Relaxed point defects in SrAlGeH (P3m1)

Each is one defect in a periodic cell, named by the atoms that it adds and removes. Nearby atoms may have rearranged, and its site needn't be the most stable one. Unless it was free, the lattice is the bulk crystal's, which may come from another functional.

One Ge vacancy (Al12Ge11H12Sr12, charge +4), loosely relaxed in r2SCAN:
47
Lattice="8.4813 0 -4.9877 -4.2407 7.345 -4.9877 4.2407 7.345 4.9877" pbc="T T T"
H 5.322 9.218 -8.478
Ge 4.196 4.888 -7.4
Ge 2.107 8.586 -7.31
Sr 6.207 3.724 -5.095
Sr 0.018 7.312 -5.043
Sr 4.133 7.309 -4.998
Sr 6.384 11.112 -4.965
H 6.345 6.174 -4.57
H 4.212 2.416 -4.469
H 2.107 6.054 -4.498
H 8.437 9.734 -4.524
H 4.268 9.755 -4.545
H 6.323 13.486 -4.502
H -0.82 9.335 -3.935
H -2.079 7.344 -3.475
Al 2.113 6.069 -2.775
Al 6.303 6.164 -2.798
Al 8.464 9.747 -2.774
Al 4.255 9.802 -2.783
Al 0.21 9.93 -2.805
Al 6.307 13.487 -2.777
Al 4.191 2.458 -2.738
Al 8.289 2.582 -2.724
Al -2.122 5.884 -2.718
Ge 8.47 4.942 -2.418
Ge 2.104 8.53 -2.393
Ge -0.01 4.86 -2.321
Ge 4.242 4.894 -2.264
Ge 6.333 8.576 -2.284
Ge -0.011 12.247 -2.265
Ge 4.222 12.232 -2.269
Ge 2.111 1.215 -2.152
Ge 10.589 8.57 -2.235
Sr 2.135 3.719 -0.084
Sr 6.488 3.791 -0.113
Sr 4.289 7.343 -0.076
Sr 8.45 7.388 -0.065
Sr 2.15 10.849 -0.092
Sr 6.336 10.977 -0.083
Sr 0.092 7.292 0.006
H 2.164 6.138 0.48
H 6.334 6.141 0.548
H 4.274 9.754 0.541
Al 2.147 6.152 2.212
Al 6.38 6.141 2.268
Al 4.235 9.732 2.266
Sr 4.222 7.337 4.949

One Ge vacancy (Al12Ge11H12Sr12, charge -4), loosely relaxed in r2SCAN:
47
Lattice="8.4813 0 -4.9877 -4.2407 7.345 -4.9877 4.2407 7.345 4.9877" pbc="T T T"
Al 4.972 9.358 -7.613
Ge 2.225 8.602 -7.301
Ge 4.335 4.994 -7.25
Sr 0.006 7.356 -5.077
Sr 2.154 3.698 -4.991
Sr 4.264 7.333 -4.951
Sr 6.355 11.048 -4.986
Sr 6.528 3.634 -4.894
Sr 2.053 10.909 -4.922
H 4.284 2.445 -4.479
H 2.127 6.114 -4.476
H -2.125 6.285 -4.482
H 6.358 13.441 -4.457
H 8.663 2.349 -4.426
H 6.408 6.124 -4.404
H -0.174 9.675 -4.43
H 4.241 9.747 -4.406
H 8.464 9.816 -4.414
Al 4.279 2.414 -2.723
Al 2.089 6.15 -2.711
Al 6.417 6.091 -2.666
Al -2.124 6.892 -2.684
Al -0.68 9.405 -2.66
Al 4.186 9.761 -2.673
Al 8.467 9.868 -2.68
Al 6.374 13.476 -2.698
Ge 2.097 1.235 -2.349
Ge 4.232 4.9 -2.267
Ge -0.109 5.009 -2.298
Ge 2.004 8.615 -2.251
Ge 10.57 8.586 -2.251
Ge -0.047 12.116 -2.309
Ge 4.221 12.232 -2.26
Ge 8.505 4.769 -2.246
Ge 6.363 8.575 -2.192
Sr 2.126 3.695 -0.073
Sr 8.501 7.317 0.007
Sr 0.03 7.384 0.03
Sr 4.224 7.373 -0.001
Sr 2.082 11.176 0.081
H 2.112 6.124 0.53
H 6.34 6.059 0.517
H 4.202 9.833 0.518
Al 2.103 6.101 2.295
Al 6.289 6.084 2.269
Al 4.21 9.87 2.277
Sr 4.233 7.354 4.909

One Ge vacancy (Al12Ge11H12Sr12, charge +2), loosely relaxed in r2SCAN:
47
Lattice="8.4813 0 -4.9877 -4.2407 7.345 -4.9877 4.2407 7.345 4.9877" pbc="T T T"
Ge 4.222 4.932 -7.242
Ge 2.151 8.55 -7.249
Sr 0.048 7.303 -5.056
Sr 6.34 3.716 -5.031
Sr 4.192 7.32 -4.934
Sr 6.358 11.064 -4.927
H 4.289 2.423 -4.474
H 2.141 6.085 -4.453
H 6.383 6.156 -4.497
H 4.225 9.76 -4.457
H 8.451 9.786 -4.479
H 6.324 13.441 -4.461
H -0.482 9.523 -4.251
H 9.063 2.111 -4.202
H -2.131 6.662 -4.207
Al 8.485 2.432 -2.673
Al 4.252 2.454 -2.745
Al 2.108 6.108 -2.725
Al 6.341 6.125 -2.733
Al -0.006 9.794 -2.668
Al 4.225 9.804 -2.713
Al 8.483 9.809 -2.732
Al 6.346 13.468 -2.724
Al -2.137 6.227 -2.583
Ge 2.121 1.207 -2.265
Ge -0.035 4.933 -2.27
Ge 8.498 4.875 -2.309
Ge 2.068 8.558 -2.28
Ge 4.246 4.895 -2.238
Ge 6.341 8.581 -2.242
Ge 10.593 8.584 -2.242
Ge -0.023 12.208 -2.247
Ge 4.22 12.241 -2.231
Sr 2.125 3.755 -0.11
Sr 6.378 3.677 -0.032
Sr 0.067 7.332 0.042
Sr 4.265 7.365 -0.037
Sr 8.481 7.359 -0.036
Sr 2.124 11.048 0.007
Sr 6.385 11.005 -0.027
H 2.138 6.147 0.521
H 6.338 6.077 0.508
H 4.244 9.818 0.513
Al 6.357 6.116 2.237
Al 4.231 9.792 2.244
Al 2.134 6.124 2.253
Sr 4.185 7.294 4.899

One Ge vacancy (Al12Ge11H12Sr12, charge -2), loosely relaxed in r2SCAN:
47
Lattice="8.4813 0 -4.9877 -4.2407 7.345 -4.9877 4.2407 7.345 4.9877" pbc="T T T"
Ge 2.13 8.639 -7.317
Al 6.128 8.718 -7.282
Ge 4.149 4.928 -7.23
Sr 8.372 7.39 -5.104
Sr -0.066 7.413 -5.044
Sr 4.15 7.406 -5.018
Sr 6.264 11.109 -5.035
Sr 8.401 0.011 -4.94
Sr 6.319 3.721 -4.895
H 4.163 2.468 -4.464
H -2.167 6.122 -4.478
H 2.022 6.139 -4.461
H 6.267 6.186 -4.494
H -0.033 9.844 -4.507
H 8.393 9.809 -4.489
H 6.272 13.477 -4.464
H 4.186 9.814 -4.439
H -3.098 9.136 -3.754
Al -0.063 9.836 -2.761
Al 4.192 2.41 -2.711
Al 2.056 6.147 -2.727
Al -2.181 6.164 -2.73
Al 6.368 6.18 -2.736
Al 4.165 9.833 -2.72
Al 8.382 9.836 -2.742
Al 6.236 13.55 -2.71
Ge 8.432 4.831 -2.381
Ge 2.017 1.27 -2.26
Ge 4.194 4.923 -2.266
Ge -0.096 12.313 -2.257
Ge -0.07 4.906 -2.222
Ge 2.06 8.608 -2.241
Ge 6.269 8.621 -2.224
Ge 10.538 8.664 -2.214
Ge 4.147 12.263 -2.238
Sr 6.393 3.688 -0.143
Sr 2.093 3.76 0.037
Sr 4.201 7.386 -0.014
Sr 8.432 7.379 -0.045
Sr 6.315 11.048 -0.019
Sr 2.051 11.057 -0.025
H 6.31 6.136 0.502
H 2.048 6.237 0.511
H 4.167 9.822 0.499
Al 6.274 6.154 2.24
Al 4.163 9.83 2.243
Al 1.969 6.208 2.262

One Ge vacancy (Al12Ge11H12Sr12, charge +3, atomic moments summing to 0.2 μB), loosely relaxed in r2SCAN:
47
Lattice="8.4813 0 -4.9877 -4.2407 7.345 -4.9877 4.2407 7.345 4.9877" pbc="T T T"
Ge 4.216 4.919 -7.348
Ge 2.144 8.57 -7.29
Sr 6.271 3.735 -5.075
Sr 0.036 7.309 -5.052
Sr 4.181 7.333 -4.955
Sr 6.367 11.07 -4.943
H 4.261 2.419 -4.478
H 2.136 6.076 -4.481
H 6.362 6.152 -4.512
H 4.243 9.761 -4.48
H 8.456 9.762 -4.492
H 6.325 13.456 -4.49
H -0.794 9.35 -4.011
H 9.416 1.917 -3.857
H -2.121 7.239 -3.792
Al 2.103 6.09 -2.755
Al 6.329 6.138 -2.753
Al 6.324 13.479 -2.758
Al 4.23 2.454 -2.746
Al 8.388 2.514 -2.71
Al 0.068 9.844 -2.695
Al 4.24 9.806 -2.737
Al 8.476 9.777 -2.747
Al -2.131 6.053 -2.645
Ge 8.491 4.9 -2.372
Ge 2.077 8.549 -2.351
Ge -0.038 4.898 -2.333
Ge 4.242 4.893 -2.253
Ge 6.343 8.577 -2.258
Ge -0.013 12.226 -2.284
Ge 2.123 1.212 -2.219
Ge 10.595 8.574 -2.236
Ge 4.224 12.238 -2.239
Sr 2.117 3.729 -0.103
Sr 6.456 3.727 -0.068
Sr 4.28 7.349 -0.059
Sr 8.47 7.362 -0.056
Sr 2.139 10.918 -0.06
Sr 6.357 10.997 -0.058
Sr 0.062 7.317 0.033
H 2.147 6.143 0.491
H 6.346 6.103 0.52
H 4.259 9.779 0.519
Al 2.141 6.134 2.225
Al 6.375 6.124 2.246
Al 4.233 9.759 2.248
Sr 4.206 7.313 4.912

One Ge vacancy (Al12Ge11H12Sr12, charge -3, atomic moments summing to 0.2 μB), relaxed in r2SCAN:
47
Lattice="8.4813 0 -4.9877 -4.2407 7.345 -4.9877 4.2407 7.345 4.9877" pbc="T T T"
Al 4.855 9.427 -7.604
Ge 2.23 8.61 -7.28
Ge 4.326 4.975 -7.25
Sr 0.039 7.333 -5.059
Sr 2.159 3.694 -5.006
Sr 4.235 7.344 -4.966
Sr 6.35 11.065 -4.992
Sr 6.507 3.65 -4.925
Sr 2.076 10.938 -4.937
H 4.292 2.452 -4.485
H 2.14 6.103 -4.455
H 6.35 13.454 -4.456
H 8.708 2.313 -4.371
H 6.388 6.136 -4.433
H -2.123 6.312 -4.417
H 4.249 9.765 -4.42
H 8.466 9.807 -4.441
H -0.306 9.609 -4.312
Al 4.286 2.421 -2.737
Al 2.105 6.147 -2.7
Al 6.417 6.102 -2.689
Al -2.144 6.721 -2.659
Al 4.195 9.761 -2.684
Al 8.474 9.851 -2.703
Al 6.377 13.479 -2.703
Al -0.635 9.453 -2.577
Ge 2.119 1.239 -2.324
Ge 8.496 4.776 -2.263
Ge 4.252 4.891 -2.253
Ge -0.095 4.987 -2.292
Ge 2.012 8.618 -2.264
Ge -0.038 12.145 -2.31
Ge 4.221 12.238 -2.273
Ge 6.368 8.579 -2.222
Ge 10.588 8.599 -2.246
Sr 2.115 3.736 -0.071
Sr 8.494 7.327 -0.018
Sr 0.044 7.367 -0.001
Sr 4.234 7.378 -0.022
Sr 2.09 11.139 0.042
H 2.118 6.145 0.537
H 6.348 6.075 0.506
H 4.215 9.827 0.512
Al 2.098 6.116 2.291
Al 6.299 6.103 2.25
Al 4.232 9.859 2.263
Sr 4.208 7.327 4.9

One Ge vacancy (Al12Ge11H12Sr12, charge +1, atomic moments summing to 0.3 μB), relaxed in r2SCAN:
47
Lattice="8.4813 0 -4.9877 -4.2407 7.345 -4.9877 4.2407 7.345 4.9877" pbc="T T T"
Ge 4.27 4.936 -7.249
Ge 2.175 8.586 -7.238
Sr 6.397 3.685 -4.994
Sr 0.062 7.308 -5.043
Sr 4.236 7.366 -5.015
Sr 6.32 11.06 -4.951
H 4.281 2.44 -4.487
H 2.172 6.096 -4.463
H 6.374 6.146 -4.498
H 4.203 9.775 -4.453
H 8.442 9.776 -4.49
H 6.331 13.451 -4.454
H -2.104 6.537 -4.251
H 8.904 2.22 -4.248
H -0.518 9.502 -4.243
Al 4.264 2.436 -2.756
Al 2.12 6.11 -2.731
Al 6.346 6.153 -2.744
Al 4.208 9.804 -2.713
Al 8.469 9.818 -2.739
Al 6.369 13.484 -2.716
Al 8.619 2.448 -2.59
Al -2.059 6.247 -2.575
Al -0.12 9.727 -2.629
Ge 2.136 1.192 -2.269
Ge -0.005 4.882 -2.265
Ge 8.462 4.915 -2.267
Ge 2.047 8.575 -2.287
Ge -0.032 12.19 -2.259
Ge 4.259 4.886 -2.242
Ge 6.324 8.602 -2.244
Ge 10.594 8.599 -2.237
Ge 4.23 12.243 -2.233
Sr 2.108 3.748 -0.089
Sr 6.371 3.678 -0.02
Sr 0.039 7.315 0.004
Sr 4.259 7.366 -0.038
Sr 8.469 7.363 -0.031
Sr 2.125 11.041 0.012
Sr 6.387 11.005 -0.033
H 2.125 6.148 0.53
H 6.328 6.074 0.51
H 4.242 9.794 0.499
Al 6.356 6.104 2.238
Al 4.255 9.773 2.234
Al 2.113 6.135 2.267
Sr 4.203 7.308 4.934

One Ge vacancy (Al12Ge11H12Sr12, charge -1, atomic moments summing to 0.3 μB), loosely relaxed in r2SCAN:
47
Lattice="8.4813 0 -4.9877 -4.2407 7.345 -4.9877 4.2407 7.345 4.9877" pbc="T T T"
Al 6.086 8.739 -7.393
Ge 2.162 8.633 -7.299
Ge 4.124 4.904 -7.224
Sr -0.047 7.399 -5.048
Sr 4.132 7.371 -5.006
Sr 8.417 7.366 -5.045
Sr 6.267 11.125 -5.018
Sr 6.325 3.711 -4.904
H 4.195 2.46 -4.465
H 2.04 6.131 -4.453
H 6.282 6.182 -4.508
H 4.19 9.8 -4.455
H 8.384 9.81 -4.503
H 6.267 13.479 -4.457
H -2.199 6.192 -4.425
H -0.14 9.815 -4.423
Al 4.211 2.417 -2.719
Al -2.241 6.139 -2.685
Al 2.047 6.144 -2.718
Al 6.366 6.164 -2.737
Al 4.164 9.826 -2.73
Al 8.38 9.825 -2.749
Al -0.07 9.906 -2.692
Al 6.238 13.552 -2.705
Ge 8.442 4.819 -2.374
Ge 2.03 1.273 -2.258
Ge 4.201 4.924 -2.267
Ge -0.088 4.927 -2.232
Ge 2.035 8.608 -2.249
Ge 6.27 8.612 -2.238
Ge 10.541 8.666 -2.24
Ge 4.155 12.261 -2.237
Ge -0.081 12.351 -2.236
Sr 6.385 3.687 -0.119
Sr 8.427 7.379 -0.051
Sr 2.083 3.787 -0.002
Sr 4.213 7.389 -0.015
Sr 12.617 7.359 0.01
Sr 6.323 11.026 -0.006
Sr 2.064 11.07 -0.016
H 6.311 6.131 0.505
H 2.06 6.232 0.519
H 4.175 9.826 0.498
H 1.207 1.765 1.084
Al 6.293 6.166 2.24
Al 4.173 9.838 2.238
Al 1.979 6.204 2.273

One Sr vacancy (Al12Ge12H12Sr11, charge -2), loosely relaxed in r2SCAN:
47
Lattice="8.4813 0 -4.9877 -4.2407 7.345 -4.9877 4.2407 7.345 4.9877" pbc="T T T"
Ge 4.234 4.88 -7.129
Ge 2.1 8.576 -7.135
Ge 6.366 8.581 -7.133
Sr 6.416 3.64 -5.002
Sr 2.136 3.667 -4.98
Sr -0.045 7.33 -5.002
Sr 4.258 7.348 -4.977
Sr 2.126 11.022 -4.978
Sr 6.388 11.069 -5.003
H 4.307 2.442 -4.465
H 8.504 2.457 -4.476
H -2.111 6.101 -4.469
H -0.019 9.719 -4.47
H 8.447 9.833 -4.467
H 6.351 13.447 -4.462
H 2.118 6.107 -4.442
H 6.371 6.097 -4.439
H 4.252 9.788 -4.437
Al 8.483 2.355 -2.797
Al -2.207 6.167 -2.793
Al 6.429 13.507 -2.783
Al 4.24 2.434 -2.727
Al 2.09 6.107 -2.709
Al 6.38 6.106 -2.707
Al -0.025 9.791 -2.732
Al 4.239 9.818 -2.705
Al 8.483 9.806 -2.728
Ge 10.581 8.577 -2.254
Ge -0.007 12.227 -2.276
Ge 2.126 1.234 -2.25
Ge -0.039 4.9 -2.214
Ge 4.235 4.897 -2.218
Ge 8.49 4.863 -2.218
Ge 2.115 8.574 -2.22
Ge 6.355 8.569 -2.215
Ge 4.249 12.271 -2.213
Sr 2.114 3.646 0.001
Sr 4.26 7.349 0.032
Sr 8.547 7.34 0.001
Sr 0.011 7.358 0.003
Sr 2.109 11.073 0.008
H 2.108 6.097 0.538
H 6.393 6.113 0.538
H 4.23 9.8 0.544
Al 2.129 6.128 2.294
Al 6.337 6.138 2.294
Al 4.235 9.771 2.3

One Sr vacancy (Al12Ge12H12Sr11, charge -1, atomic moments summing to 0.5 μB), loosely relaxed in r2SCAN:
47
Lattice="8.4813 0 -4.9877 -4.2407 7.345 -4.9877 4.2407 7.345 4.9877" pbc="T T T"
Ge 4.238 4.889 -7.143
Ge 2.106 8.577 -7.145
Ge 6.369 8.585 -7.14
Sr 6.399 3.646 -5.001
Sr 2.138 3.683 -4.997
Sr -0.017 7.339 -4.996
Sr 4.252 7.348 -4.967
Sr 2.117 10.994 -4.989
Sr 6.38 11.052 -4.999
H 4.282 2.418 -4.453
H 8.492 2.437 -4.487
H -2.129 6.117 -4.475
H -0.034 9.724 -4.469
H 8.459 9.836 -4.455
H 6.356 13.435 -4.466
H 2.109 6.112 -4.437
H 6.376 6.095 -4.449
H 4.252 9.788 -4.442
Al 8.489 2.352 -2.8
Al -2.206 6.18 -2.789
Al 6.44 13.515 -2.784
Al 4.268 2.45 -2.708
Al 2.107 6.126 -2.702
Al 6.372 6.11 -2.714
Al -0.013 9.781 -2.727
Al 4.241 9.802 -2.708
Al 8.478 9.813 -2.715
Ge 2.128 1.243 -2.286
Ge 10.576 8.572 -2.273
Ge -0.001 12.216 -2.285
Ge -0.033 4.918 -2.232
Ge 4.233 4.9 -2.216
Ge 8.483 4.861 -2.233
Ge 2.115 8.58 -2.213
Ge 6.362 8.566 -2.214
Ge 4.262 12.261 -2.222
Sr 2.126 3.65 0.007
Sr 8.546 7.334 -0.004
Sr 0.012 7.368 -0.004
Sr 4.246 7.351 0.017
Sr 2.105 11.064 0.002
H 2.091 6.087 0.549
H 6.377 6.105 0.571
H 4.226 9.798 0.575
Al 2.141 6.126 2.303
Al 6.348 6.131 2.32
Al 4.227 9.783 2.324

One Al vacancy (Al11Ge12H12Sr12, charge -3), relaxed in r2SCAN:
47
Lattice="8.4813 0 -4.9877 -4.2407 7.345 -4.9877 4.2407 7.345 4.9877" pbc="T T T"
Ge 2.218 8.607 -7.294
Ge 6.244 8.665 -7.305
Ge 4.25 4.914 -7.178
Sr 6.327 11.032 -5.051
Sr 0.007 7.355 -4.994
Sr 4.279 7.394 -5.047
Sr 2.166 10.982 -5.047
Sr 8.486 0.123 -4.881
Sr 6.483 3.635 -4.88
Sr 2.114 3.654 -4.883
H 2.169 6.144 -4.452
H 8.436 9.801 -4.452
H 4.261 2.448 -4.443
H -2.131 6.127 -4.443
H 6.35 6.134 -4.433
H 0.033 9.783 -4.434
H 4.246 9.779 -4.423
H 6.347 13.429 -4.433
Al 4.277 2.373 -2.689
Al 2.151 6.139 -2.705
Al 6.403 6.124 -2.678
Al -2.087 6.203 -2.687
Al -0.022 9.753 -2.684
Al 4.233 9.786 -2.697
Al 8.44 9.82 -2.705
Al 6.325 13.5 -2.68
Al -0.014 2.448 -2.428
Ge 2.14 1.186 -2.278
Ge 8.464 4.757 -2.328
Ge 0.018 4.943 -2.28
Ge 10.537 8.572 -2.251
Ge 4.24 4.877 -2.185
Ge 2.137 8.58 -2.182
Ge 6.332 8.582 -2.187
Ge 4.234 12.214 -2.195
Ge -0.025 12.251 -2.187
H 0.006 2.451 -0.469
Sr 0.014 7.347 -0.002
Sr 8.492 7.352 0.006
Sr 2.047 3.624 0.091
Sr 4.246 7.379 0.105
Sr 2.162 11.02 0.104
H 2.126 6.103 0.548
H 6.37 6.056 0.54
H 4.236 9.782 0.696
Al 2.03 6.121 2.304
Al 6.349 6.079 2.286

One Al vacancy (Al11Ge12H12Sr12, charge -2, atomic moments summing to 0.4 μB), loosely relaxed in r2SCAN:
47
Lattice="8.4813 0 -4.9877 -4.2407 7.345 -4.9877 4.2407 7.345 4.9877" pbc="T T T"
Ge 6.199 8.659 -7.317
Ge 4.269 4.895 -7.174
Ge 2.167 8.574 -7.199
Sr 6.324 11.008 -5.05
Sr -0.023 7.345 -4.951
Sr 4.295 7.38 -4.998
Sr 2.153 11.006 -5.004
Sr 8.508 0.094 -4.93
Sr 2.104 3.673 -4.902
Sr 6.486 3.671 -4.935
H 4.285 2.462 -4.467
H 2.171 6.162 -4.452
H 8.436 9.799 -4.454
H 6.364 13.432 -4.451
H -2.125 6.116 -4.437
H 6.357 6.136 -4.426
H 0.016 9.778 -4.436
H 4.242 9.789 -4.41
Al 4.285 2.448 -2.731
Al 6.406 6.126 -2.672
Al -2.092 6.194 -2.683
Al 2.145 6.154 -2.704
Al -0.041 9.767 -2.687
Al 4.238 9.807 -2.687
Al 8.446 9.801 -2.711
Al 6.381 13.463 -2.714
Al 0.007 2.445 -2.435
Ge 2.176 1.183 -2.263
Ge 8.441 4.723 -2.312
Ge 0.02 4.945 -2.278
Ge 10.549 8.54 -2.264
Ge 4.237 4.905 -2.177
Ge 2.118 8.604 -2.177
Ge 6.334 8.582 -2.179
Ge -0.027 12.249 -2.189
Ge 4.238 12.247 -2.178
H 0.001 2.435 -0.48
Sr 0.011 7.346 -0.007
Sr 8.487 7.349 0.001
Sr 2.041 3.622 0.073
Sr 4.24 7.39 0.096
Sr 2.162 11.013 0.108
H 2.109 6.081 0.541
H 6.36 6.062 0.545
H 4.251 9.784 0.696
Al 2.035 6.091 2.286
Al 6.359 6.092 2.285

One interstitial H atom (Al12Ge12H13Sr12, charge +1), loosely relaxed in r2SCAN:
49
Lattice="8.4813 0 -4.9877 -4.2407 7.345 -4.9877 4.2407 7.345 4.9877" pbc="T T T"
Ge 4.239 4.902 -7.19
Ge 2.127 8.563 -7.194
Ge 6.354 8.573 -7.214
Sr 2.138 3.729 -4.986
Sr 6.376 3.702 -4.983
Sr 0.058 7.326 -4.953
Sr 4.267 7.356 -4.979
Sr 8.482 7.363 -4.98
Sr 2.146 11.014 -4.986
Sr 6.373 11.011 -4.978
Sr 8.444 14.67 -4.953
H 8.489 2.436 -4.464
H -2.12 6.122 -4.469
H -0.007 9.78 -4.468
H 4.183 2.404 -4.402
H 2.141 6.128 -4.426
H 6.365 6.128 -4.426
H 4.256 9.781 -4.425
H 8.475 9.776 -4.424
H 6.365 13.434 -4.425
Al 4.298 2.486 -2.698
Al 8.48 2.453 -2.721
Al -2.137 6.131 -2.724
Al 2.122 6.134 -2.694
Al 6.361 6.136 -2.697
Al -0.01 9.79 -2.724
Al 4.238 9.788 -2.695
Al 8.462 9.799 -2.695
Al 6.356 13.456 -2.694
Ge 2.113 1.23 -2.287
Ge -0.01 4.922 -2.21
Ge 4.237 4.913 -2.186
Ge 8.473 4.897 -2.203
Ge 2.109 8.58 -2.203
Ge 6.355 8.575 -2.155
Ge 10.586 8.576 -2.187
Ge -0.026 12.239 -2.208
Ge 4.239 12.239 -2.184
H 2.103 1.245 -0.684
Sr 2.126 3.735 0.042
Sr 4.211 7.331 0.001
Sr 8.534 7.322 0
Sr 2.112 11.022 0.004
H 2.106 6.132 0.557
H 6.369 6.18 0.59
H 4.302 9.752 0.584
Al 6.352 6.05 2.295
Al 2.101 6.131 2.291
Al 4.17 9.84 2.285

One interstitial H atom (Al12Ge12H13Sr12, charge -1), relaxed in r2SCAN:
49
Lattice="8.4813 0 -4.9877 -4.2407 7.345 -4.9877 4.2407 7.345 4.9877" pbc="T T T"
Ge 6.278 8.5 -7.353
Ge 2.086 8.531 -7.216
Ge 4.22 4.891 -7.132
Sr 6.506 10.937 -5.075
Sr 6.362 3.703 -4.972
Sr 4.232 7.328 -4.991
Sr -0.013 7.353 -4.958
Sr 2.113 10.983 -4.962
H 4.235 2.419 -4.456
H 8.429 2.435 -4.494
H -2.146 5.991 -4.487
H 2.098 6.05 -4.469
H 4.351 9.793 -4.492
H 6.386 13.375 -4.451
H 6.385 6.158 -4.436
H -0.005 9.762 -4.437
H 8.461 9.762 -4.169
Al 8.435 2.414 -2.759
Al -2.157 6.057 -2.752
Al 4.284 9.783 -2.762
Al 4.225 2.429 -2.718
Al 2.122 6.088 -2.739
Al 6.368 6.12 -2.704
Al 6.342 13.415 -2.721
Al -0.019 9.777 -2.615
Al 8.464 9.776 -2.533
Ge 2.19 8.529 -2.359
Ge -0.028 12.306 -2.369
Ge 2.095 1.228 -2.23
Ge -0.012 4.901 -2.19
Ge 4.243 4.877 -2.231
Ge 8.469 4.865 -2.207
Ge 4.207 12.227 -2.199
Ge 6.341 8.538 -2.115
Ge 10.597 8.561 -2.135
H -0.027 9.774 -0.919
Sr -0.01 7.484 -0.071
Sr 1.991 10.928 -0.099
Sr 2.151 3.662 0.03
Sr 4.227 7.331 -0.008
Sr 8.519 7.314 0.011
Sr 6.338 10.996 0.017
Sr 0.022 14.659 -0.02
H 6.393 6.116 0.495
H 2.043 6.177 0.506
H 4.168 9.781 0.55
Al 2.07 6.144 2.236
Al 6.342 6.133 2.227
Al 4.197 9.799 2.281

One interstitial Ge atom (Al12Ge13H12Sr12, charge +2), loosely relaxed in r2SCAN:
49
Lattice="8.4813 0 -4.9877 -4.2407 7.345 -4.9877 4.2407 7.345 4.9877" pbc="T T T"
Ge 4.235 4.889 -7.277
Ge 6.228 8.631 -7.325
Ge 2.083 8.508 -7.207
Sr 0.547 6.65 -5.148
Sr 4.276 7.309 -5.06
Sr 6.276 3.724 -5.016
Sr 8.449 7.37 -4.995
Sr 2.141 11.017 -4.959
Sr 6.311 11.041 -5.041
H -2.134 6.1 -4.563
Ge -1.274 8.588 -4.641
H 6.341 13.45 -4.556
H 8.37 2.511 -4.452
H 4.252 9.674 -4.542
H 8.436 9.78 -4.53
H -0.391 10.075 -4.452
H 6.334 6.126 -4.449
H 4.187 2.414 -4.337
H 2.478 5.882 -4.319
Al -2.127 6.121 -2.835
Al 4.224 9.717 -2.8
Al 8.423 9.805 -2.779
Al 6.378 13.41 -2.845
Al 8.322 2.525 -2.722
Al 6.327 6.136 -2.702
Al 4.257 2.456 -2.615
Al 2.225 6.083 -2.635
Al -0.022 9.847 -2.624
Ge 4.236 12.135 -2.427
Ge -0.007 4.958 -2.3
Ge 2.075 8.554 -2.324
Ge 8.434 4.948 -2.208
Ge 6.335 8.569 -2.225
Ge 10.533 8.639 -2.204
Ge -0.049 12.288 -2.22
Ge 2.091 1.293 -2.057
Ge 4.293 4.876 -2.039
Sr 1.87 4.033 0.034
Sr 4.209 7.362 0.018
Sr 8.479 7.354 -0.002
Sr 12.6 7.389 -0.034
Sr 6.428 10.917 -0.005
Sr 2.125 10.976 -0.048
H 2.066 6.288 0.608
H 6.33 6.291 0.647
H 4.322 9.743 0.634
Al 2.07 6.202 2.342
Al 4.165 9.849 2.34
Al 6.353 6.118 2.352

One interstitial Ge atom (Al12Ge13H12Sr12, charge +4), relaxed in r2SCAN:
49
Lattice="8.4813 0 -4.9877 -4.2407 7.345 -4.9877 4.2407 7.345 4.9877" pbc="T T T"
Ge 2.273 8.623 -7.309
Ge 6.2 8.59 -7.302
Ge 4.192 4.827 -7.246
Al 4.244 9.743 -6.302
Sr 6.19 3.665 -5.154
Sr 0.036 7.334 -5.03
Sr 4.237 7.078 -4.838
Sr 6.545 11.084 -4.836
H 4.242 9.771 -4.568
H 6.44 6.025 -4.463
H 8.508 9.744 -4.458
H 4.275 2.334 -4.441
H 2.029 5.972 -4.403
H -2.028 6.066 -4.412
H -0.058 9.694 -4.419
H 6.345 13.483 -4.427
Ge 8.471 2.385 -3.771
Al 4.265 2.432 -2.728
Al 6.392 6.017 -2.721
Al -2.232 6.1 -2.723
Al 2.115 6.091 -2.693
Al 8.496 9.697 -2.72
Al -0.055 9.754 -2.696
Al 6.375 13.455 -2.703
Al 4.24 9.755 -2.635
Ge 8.498 4.675 -2.331
Ge -0.046 4.859 -2.302
Ge 4.258 4.868 -2.271
Ge 2.097 8.539 -2.266
Ge 6.356 8.49 -2.293
Ge 0.035 12.186 -2.294
Ge 2.169 1.187 -2.198
Ge 10.581 8.453 -2.24
Ge 4.254 12.213 -2.231
H -0.055 4.867 -0.697
Sr 2.276 3.686 -0.159
Sr 0.017 14.473 -0.172
Sr 4.252 7.327 -0.011
Sr 8.474 7.297 -0.039
Sr 0.035 7.365 -0.006
Sr 2.137 10.938 -0.008
Sr 6.389 10.908 -0.015
Sr 6.194 3.738 0.147
H 2.082 6.048 0.497
H 6.368 6.108 0.524
H 4.255 9.797 0.604
Al 2.14 6.012 2.223
Al 6.396 6.118 2.262
Al 4.237 9.667 2.313
